Relaxed structures from a DFT study of interstitial H near the interface of nitrided SiO2 on the polar faces of 4H-SiC

They can include metastable forms and reference structures, such as a clean host or a free molecule. Learned potentials proposed many of the starting structures, and made any amorphous part.

A periodic cell (C166H7N26O124Si244, charge +1), relaxed in HSE06:
567
Lattice="10.6704 11.089 0 -11.524 11.089 0 -0.4669 -0.38 26.8402" pbc="T T T"
Si 5.053 7.892 0.342
C 3.238 7.279 0.591
C -3.538 11.788 0.562
C 7.569 11.792 0.555
C -5.15 17.574 0.633
C 0.2 7.954 0.712
C 1.603 13.147 0.725
C -9.491 13.151 0.73
C 2.862 18.378 0.7
C -0.233 19.029 0.678
C -0.959 2.949 0.812
C -4.76 6.516 0.759
N 5.41 9.551 0.759
C -1.398 14.025 0.819
C 1.221 5.066 0.896
N -2.722 8.786 0.914
N 8.376 8.787 0.889
N -5.691 9.563 0.892
N 2.449 10.248 0.949
N -0.555 10.969 0.923
N 10.548 10.971 0.914
N -6.517 12.465 0.947
N 4.581 12.454 0.943
C 0.785 16.146 0.876
N -1.846 5.823 1.026
N -8.647 10.247 0.96
N -4.435 14.701 1.004
N 6.67 14.693 0.99
N -7.33 15.373 0.986
N 3.767 15.368 0.99
N -2.285 16.912 1.027
Si -6.071 7.852 1.304
Si 1.991 8.557 1.349
Si -1.056 9.29 1.333
Si -3.995 10.005 1.28
Si 7.118 10.004 1.257
Si -1.799 12.221 1.331
Si 9.311 12.228 1.323
Si 1.564 19.635 1.338
Si -1.47 20.379 1.308
Si 0.769 3.335 1.449
Si 2.956 5.513 1.444
Si -3.052 7.075 1.421
Si -6.958 10.754 1.385
Si 4.126 10.753 1.367
Si -9.943 11.411 1.378
Si 1.143 11.416 1.377
Si -4.844 12.989 1.374
Si 6.257 12.99 1.369
Si -7.763 13.671 1.386
Si 3.333 13.676 1.38
Si 0.336 14.42 1.44
Si 2.518 16.604 1.439
Si -3.474 18.173 1.405
Si -2.32 4.137 1.451
Si -0.163 6.252 1.493
Si -2.75 15.221 1.456
Si -5.692 15.867 1.453
Si 5.416 15.865 1.45
Si -0.59 17.336 1.478
H 4.952 7.684 2.338
C -6.106 7.771 3.212
C 1.999 8.493 3.239
C -0.975 9.24 3.234
C -3.97 10.029 3.203
C 7.113 10.021 3.18
C 4.151 10.715 3.248
C -1.842 12.221 3.23
C 9.256 12.224 3.222
C 1.56 19.583 3.234
C -1.403 20.326 3.214
C 0.746 3.333 3.31
C -2.266 4.087 3.313
C 2.891 5.571 3.309
C -0.12 6.288 3.338
C -3.12 7.055 3.292
C -6.957 10.732 3.266
C -9.947 11.467 3.262
C 1.154 11.464 3.261
C -4.814 12.943 3.259
C 6.283 12.942 3.254
C -7.811 13.682 3.274
C 3.287 13.676 3.269
C 0.319 14.42 3.303
C -2.695 15.177 3.317
C -5.673 15.928 3.314
C 5.428 15.916 3.313
C 2.454 16.651 3.304
C -0.55 17.375 3.326
C -3.559 18.147 3.277
C 4.988 7.762 3.424
Si 8.834 10.488 3.846
Si 0.299 1.603 3.898
Si 2.452 3.828 3.926
Si -0.552 4.56 3.938
Si -3.543 5.328 3.934
Si 1.59 6.786 3.927
Si -1.412 7.538 3.923
Si -4.401 8.297 3.874
Si 6.715 8.301 3.91
Si -7.392 9.003 3.874
Si 3.691 9.016 3.922
Si 0.719 9.737 3.887
Si -2.263 10.487 3.865
Si -5.25 11.227 3.895
Si 5.848 11.229 3.889
Si -8.238 11.957 3.906
Si 2.863 11.955 3.896
Si -0.128 12.692 3.897
Si -3.118 13.44 3.906
Si 7.979 13.442 3.901
Si -6.096 14.176 3.911
Si 5 14.179 3.909
Si 2.026 14.916 3.922
Si -0.977 15.648 3.934
Si -3.969 16.418 3.936
Si 4.154 17.151 3.916
Si 1.162 17.874 3.916
Si -1.838 18.625 3.909
Si 0.293 20.826 3.881
Si 4.575 6.031 3.988
C 0.297 1.605 5.785
C 2.445 3.834 5.806
C -0.55 4.568 5.812
C -3.542 5.324 5.81
C 4.575 6.047 5.847
C 1.589 6.79 5.812
C -1.412 7.536 5.804
C -4.405 8.282 5.778
C 6.702 8.284 5.801
C -7.39 9.002 5.778
C 3.702 9.009 5.81
C 0.726 9.733 5.78
C -2.264 10.479 5.765
C 8.83 10.478 5.752
C -5.251 11.225 5.791
C 5.847 11.223 5.787
C -8.236 11.962 5.795
C 2.866 11.958 5.788
C -0.127 12.693 5.784
C -3.113 13.439 5.793
C 7.983 13.439 5.789
C -6.091 14.182 5.796
C 5.005 14.181 5.793
C 2.02 14.921 5.802
C -0.976 15.656 5.808
C -3.971 16.415 5.813
C 4.151 17.151 5.799
C 1.158 17.878 5.802
C -1.841 18.623 5.793
C 0.296 20.823 5.775
Si 0.733 3.333 6.415
Si -2.267 4.083 6.412
Si 2.868 5.556 6.441
Si -0.131 6.303 6.419
Si -3.122 7.049 6.426
Si -6.106 7.783 6.422
Si 4.993 7.782 6.441
Si 2.001 8.512 6.443
Si -0.983 9.257 6.419
Si -3.971 9.997 6.414
Si 7.129 10.001 6.421
Si -6.959 10.727 6.418
Si 4.14 10.732 6.431
Si -9.945 11.457 6.402
Si 1.155 11.457 6.402
Si -1.835 12.197 6.401
Si 9.26 12.197 6.396
Si -4.818 12.945 6.424
Si 6.279 12.948 6.421
Si -7.797 13.688 6.418
Si 3.301 13.688 6.414
Si 0.309 14.422 6.413
Si -2.692 15.172 6.413
Si -5.669 15.903 6.447
Si 5.423 15.912 6.426
Si 2.448 16.651 6.418
Si -0.556 17.391 6.412
Si -3.543 18.136 6.435
Si 1.578 19.6 6.426
Si -1.41 20.345 6.411
C -1.41 1.102 8.273
C 0.735 3.335 8.293
C -2.272 4.088 8.281
C -5.251 4.821 8.311
C 2.873 5.56 8.31
C -0.135 6.308 8.292
C -3.118 7.044 8.315
C -6.107 7.777 8.311
C 4.992 7.777 8.324
C -9.094 8.511 8.32
C 2.002 8.51 8.333
C -0.979 9.26 8.309
C -3.972 9.993 8.304
C 7.126 9.997 8.309
C -6.96 10.726 8.312
C 4.139 10.729 8.32
C -9.941 11.452 8.279
C 1.158 11.452 8.279
C -1.835 12.192 8.276
C -4.819 12.95 8.31
C 6.278 12.951 8.308
C -7.791 13.692 8.293
C 3.306 13.691 8.29
C 0.309 14.425 8.291
C -2.698 15.177 8.282
C -5.674 15.906 8.325
C 2.45 16.651 8.294
C -0.562 17.398 8.286
C -3.542 18.132 8.32
C -1.408 20.349 8.303
Si -1.006 2.836 8.865
Si -3.968 3.593 8.937
Si 1.159 5.094 8.897
Si -1.832 5.804 8.935
Si -4.827 6.546 8.945
Si -2.687 8.772 8.941
Si -5.679 9.494 8.948
Si -11.642 10.983 8.934
Si -0.543 10.983 8.936
Si -3.538 11.716 8.936
Si 7.559 11.719 8.938
Si -6.528 12.453 8.941
Si 4.57 12.457 8.943
Si -9.49 13.165 8.887
Si 1.608 13.167 8.886
Si -1.431 13.925 8.866
Si -4.391 14.678 8.944
Si 3.716 15.416 8.948
Si 0.737 16.185 8.888
Si -2.255 16.892 8.937
Si -3.112 19.861 8.943
Si -7.811 7.278 8.956
Si 3.285 7.278 8.967
Si 0.288 8.021 8.958
Si 5.42 9.496 8.954
Si -8.669 10.234 8.955
Si 2.429 10.236 8.96
Si -7.381 15.413 8.957
Si -5.251 17.633 8.953
Si -0.136 19.11 8.95
C -1.013 2.834 10.711
C -9.479 13.155 10.745
C 1.619 13.156 10.745
C -1.439 13.924 10.712
C 0.738 16.198 10.747
C -3.96 3.598 10.828
C 1.163 5.108 10.753
C -1.826 5.801 10.833
C -4.823 6.545 10.838
C -2.684 8.78 10.832
C -5.685 9.483 10.845
C 5.413 9.484 10.849
C -11.634 10.992 10.836
C -0.535 10.992 10.838
C -3.536 11.722 10.83
C 7.561 11.724 10.831
C -6.532 12.454 10.833
C 4.565 12.456 10.834
C -4.385 14.685 10.833
C -2.252 16.889 10.834
C -5.249 17.633 10.844
C -3.11 19.869 10.833
C -7.819 7.27 10.86
C 3.278 7.269 10.867
C 0.277 8.017 10.863
C -8.675 10.228 10.863
C 2.422 10.229 10.867
C -7.378 15.416 10.86
C 3.72 15.418 10.854
C -0.149 19.107 10.857
Si 0.731 3.333 11.141
Si 0.305 14.424 11.139
Si -1.389 1.144 11.434
Si -2.232 4.064 11.435
Si -3.108 7.048 11.434
Si -1.816 12.233 11.434
Si -4.825 12.961 11.44
Si 6.272 12.964 11.44
Si -2.657 15.152 11.438
Si -3.533 18.137 11.435
Si -5.233 4.822 11.477
Si 2.842 5.54 11.492
Si -0.123 6.276 11.49
Si -6.113 7.751 11.492
Si 4.985 7.751 11.496
Si -9.114 8.494 11.483
Si 1.983 8.496 11.487
Si -0.981 9.282 11.475
Si -3.979 10 11.453
Si 7.119 10.001 11.454
Si -6.959 10.725 11.46
Si 4.139 10.728 11.462
Si -9.935 11.484 11.501
Si 1.162 11.485 11.502
Si -7.821 13.688 11.462
Si 3.277 13.691 11.461
Si -5.659 15.91 11.481
Si 2.417 16.63 11.488
Si -0.548 17.365 11.487
Si -1.407 20.371 11.474
C 0.733 3.327 12.864
C 0.306 14.419 12.862
C -1.371 1.172 13.331
C -3.098 7.061 13.296
C -3.99 10.011 13.337
C 7.108 10.011 13.338
C -6.962 10.712 13.349
C 4.136 10.714 13.349
C -1.798 12.262 13.331
C -4.842 12.974 13.307
C 6.256 12.976 13.307
C -3.525 18.149 13.297
C -2.194 4.05 13.351
C -5.191 4.833 13.391
C 2.821 5.502 13.426
C -0.129 6.252 13.441
C -6.13 7.721 13.411
C 4.967 7.722 13.414
C -9.131 8.484 13.367
C 1.966 8.486 13.37
C -0.987 9.315 13.383
C -7.838 13.701 13.368
C 3.26 13.704 13.367
C -2.621 15.14 13.353
C -5.619 15.921 13.393
C 2.396 16.591 13.425
C -0.556 17.341 13.438
C -1.413 20.404 13.381
C -9.934 11.506 13.487
C 1.163 11.508 13.487
Si 0.357 1.84 13.887
Si -2.691 2.359 13.919
Si 2.208 3.736 13.88
Si -0.374 4.381 13.891
Si -3.431 5.333 13.918
Si -7.415 8.982 13.924
Si 3.683 8.985 13.924
Si -2.297 10.557 13.941
Si 8.801 10.556 13.941
Si -5.271 11.251 13.942
Si 5.827 11.253 13.942
Si -0.07 12.931 13.886
Si -3.119 13.448 13.92
Si 1.782 14.826 13.879
Si -0.801 15.472 13.89
Si -3.859 16.422 13.919
Si -1.42 7.585 13.952
Si -4.399 8.265 13.964
Si 6.699 8.265 13.965
Si -8.191 11.978 14.001
Si 2.906 11.98 13.999
Si -6.105 14.217 13.986
Si 4.993 14.219 13.987
Si -1.846 18.674 13.95
Si -6.547 5.961 14.052
Si 4.549 5.961 14.051
Si 1.565 6.735 14.078
Si -10.38 9.744 14.061
Si 0.716 9.747 14.063
Si 1.138 17.821 14.079
C 0.732 3.299 15.176
C 0.306 14.39 15.175
H -4.384 8.26 15.444
H 6.714 8.261 15.445
O -3.131 5.458 15.53
O -7.612 8.937 15.546
O 3.486 8.947 15.545
O -3.563 16.549 15.531
O -2.709 2.195 15.558
O -2.551 10.743 15.575
O 8.546 10.744 15.574
O -7.885 12.06 15.624
O 3.212 12.063 15.622
O -3.137 13.283 15.559
O 4.54 5.672 15.69
N -1.586 7.782 15.665
N -5.225 11.505 15.684
N 5.872 11.506 15.684
N -6.155 14.194 15.747
N 4.945 14.197 15.749
O 4.122 16.763 15.692
N -2.015 18.871 15.663
N 0.736 9.434 15.808
N 0.312 20.517 15.805
N 1.634 6.805 15.857
N 1.202 17.886 15.859
Si -3.605 11.849 16.184
Si 7.493 11.85 16.184
H 0.715 3.271 16.264
Si -8.968 8.439 16.28
Si 2.13 8.448 16.28
Si -6.47 12.557 16.285
Si 4.627 12.559 16.284
H 0.29 14.362 16.263
Si -2.1 6.325 16.423
Si -2.532 17.416 16.423
O -0.729 5.452 16.696
Si -0.615 8.782 16.691
Si -6.515 15.585 16.726
Si 4.589 15.587 16.732
O -1.165 16.539 16.695
Si -1.04 19.868 16.687
Si 0.616 6.268 17.169
Si 0.181 17.351 17.174
O -4.969 5.185 17.706
O -2.865 6.773 17.744
O 0.035 7.691 17.718
O -5.402 16.273 17.694
O -3.3 17.868 17.742
O -0.399 18.777 17.718
O -8.519 8.439 17.81
O 2.588 8.453 17.808
O -1.31 9.703 17.824
O -3.61 11.964 17.765
O 7.487 11.966 17.764
O -7.593 15.022 17.843
O 3.51 15.022 17.847
O -1.73 20.797 17.816
O -6.619 12.607 17.902
O 4.469 12.602 17.9
Si -4.216 6.361 18.511
Si -4.643 17.434 18.509
O 1.169 5.673 18.599
O 0.718 16.749 18.607
O -5.129 7.687 18.681
O 5.973 7.67 18.716
O 0.285 0.669 18.837
O -0.144 11.754 18.839
Si -7.517 13.676 18.753
Si 3.574 13.672 18.752
O -8.997 13.081 18.978
O 2.085 13.089 18.97
Si -1.081 10.48 19.215
Si -1.5 21.568 19.209
Si -8.633 8.857 19.347
Si 2.476 8.874 19.343
O -5.069 10.345 19.313
O 6.033 10.34 19.308
Si -3.9 11.471 19.262
Si 7.203 11.468 19.261
O -9.027 10.424 19.382
O 2.081 10.438 19.386
Si -9.797 11.835 19.574
Si 1.297 11.842 19.575
Si -5.563 8.844 19.727
Si 5.541 8.845 19.738
O -2.522 10.838 19.775
O 8.577 10.823 19.765
O -3.652 5.839 19.927
O -4.08 16.866 19.906
Si 0.692 6.401 20.004
O -7.152 8.776 19.972
O 3.952 8.78 19.982
Si 0.252 17.469 20.023
O -0.937 6.214 20.116
O 1.436 7.859 20.077
O -4.106 12.812 20.14
O 6.997 12.801 20.144
O -1.387 17.305 20.134
O 1.004 18.926 20.083
O 4.201 13.849 20.223
O -6.884 13.88 20.222
O -0.377 9.825 20.563
O -0.799 20.915 20.558
Si -2.285 5.519 20.726
Si -2.721 16.586 20.732
O -2.184 3.892 20.811
O -2.583 14.963 20.857
O -4.884 8.463 21.135
O 6.222 8.493 21.159
O -10.1 11.964 21.175
O 0.993 11.961 21.178
Si -3.176 2.713 21.323
Si -3.588 13.781 21.337
O 1.221 5.708 21.386
O 0.753 16.755 21.396
Si -6.367 13.682 21.732
Si 4.697 13.676 21.744
Si -10.885 10.687 21.825
Si 0.21 10.684 21.827
O 6.115 14.446 21.897
O -4.956 14.463 21.911
O 7.569 10.53 22.14
O -2.498 6.095 22.212
O -3.473 10.402 22.167
O -6.063 12.149 22.163
O 4.994 12.136 22.189
O -3.016 17.179 22.202
O -2.41 1.893 22.497
Si -4.479 9.194 22.497
Si 6.651 9.267 22.488
O -2.863 12.909 22.497
O 3.553 14.191 22.748
O -0.574 0.057 22.764
O -9.841 9.924 22.804
O 1.269 9.914 22.798
O -0.987 11.13 22.791
O -7.492 14.195 22.764
Si 1.364 5.774 22.975
Si -2.545 11.405 23.009
Si 8.555 11.472 22.996
Si 0.842 16.867 22.999
O -5.755 9.804 23.269
O 5.366 9.789 23.322
O 2.569 6.816 23.43
O -3.751 8.128 23.42
O 7.492 8.26 23.392
Si -3.799 17.769 23.448
O 1.844 4.333 23.479
Si -3.348 6.582 23.473
Si -6.227 11.315 23.541
O 1.411 15.466 23.538
O 1.864 18.021 23.466
Si 4.878 11.311 23.571
O -5.289 17.084 23.597
O -4.675 5.681 23.687
O -0.561 17.181 23.736
O 0.054 6.208 23.808
O 3.326 11.246 23.937
O -7.79 11.307 23.862
Si 3.181 3.629 24.007
Si 2.758 14.746 24.027
Si -9.053 10.361 24.155
Si 2.024 10.351 24.164
O -6.524 7.293 24.645
O -2.903 11.098 24.575
O 8.204 11.138 24.558
O 4.16 4.715 24.745
Si -5.8 5.853 24.823
O -2.409 6.524 24.763
Si -8.113 7.523 24.788
O -5.381 11.95 24.79
O 5.728 11.969 24.8
O 3.782 15.752 24.772
O -2.943 17.566 24.78
Si 5.325 5.785 24.877
Si 2.853 7.46 24.855
O 2.522 9.001 24.918
O -8.517 9.062 24.925
Si -0.926 6.075 25.106
O -9.996 11.232 25.131
O 1.084 11.214 25.138
O -8.87 13.635 25.074
O 2.212 13.617 25.054
Si -1.436 17.121 25.095
O -0.038 2.17 25.227
O -0.482 13.247 25.23
O -2.807 2.39 25.367
O 4.51 7.261 25.355
O -3.256 13.445 25.367
O -1.06 4.488 25.46
Si -3.922 11.943 25.525
Si 7.194 11.978 25.522
O -1.564 15.549 25.489
Si 1.433 1.654 25.696
Si 0.997 12.743 25.689
Si -1.341 2.934 25.835
Si -1.795 13.989 25.843
O 2.236 6.628 26.092
O 2.117 17.81 26.136
O -0.773 18.225 26.122
O -4.994 5.888 26.216
O -0.355 7.194 26.159
O -5.252 16.716 26.156
H 0.789 4.684 26.648
H 0.356 15.772 26.627
